Relaxed structures from a DFT study of the gas-phase protolysis NbI5 + N2H4 → Nb(NH2NH)I4 + HI

They can include metastable forms and fragments. Learned potentials proposed many of the starting structures.

A free molecule (3 H, 4 I, 2 N and 1 Nb atoms, singlet), relaxed in ωB97X-D3(BJ):
10
pbc="F F F"
Nb -0.626 -0.539 0.216
I 0.797 -2.473 -0.886
I -2.32 1.119 -0.952
I -2.627 -2.27 0.639
I -0.528 -0.41 2.875
N 0.805 0.708 0.51
H 1.432 1.261 1.078
N 0.858 0.731 -0.87
H 0.54 1.586 -1.317
H 1.668 0.287 -1.294

The reactants' complex (4 H, 5 I, 2 N and 1 Nb atoms, singlet), relaxed in ωB97X-D3(BJ):
12
pbc="F F F"
Nb -0.661 -0.711 0.229
I -0.62 -2.009 -2.162
I -1.169 0.092 2.779
I 1.66 -1.871 0.976
I -2.398 -2.596 0.838
I -2.265 1.219 -0.772
N 0.82 0.531 -0.905
H 0.468 1.131 -1.644
H 1.738 0.135 -1.08
N 0.676 1.08 0.388
H 1.511 1.001 0.959
H 0.241 1.998 0.394

An intermediate (4 H, 5 I, 2 N and 1 Nb atoms, singlet), relaxed in ωB97X-D3(BJ):
12
pbc="F F F"
Nb 0.553 0.271 1.191
I 0.016 1.032 -3.341
I 2.711 -0.926 1.997
I -0.566 1.906 2.87
I 1.675 2.028 -0.293
I -0.961 -1.79 2.185
N -0.957 0.121 -0.368
H -1.007 0.767 -1.196
H -1.838 -0.348 -0.18
N 0.1 -0.791 -0.651
H 0.475 -0.51 -1.593
H -0.201 -1.76 -0.619
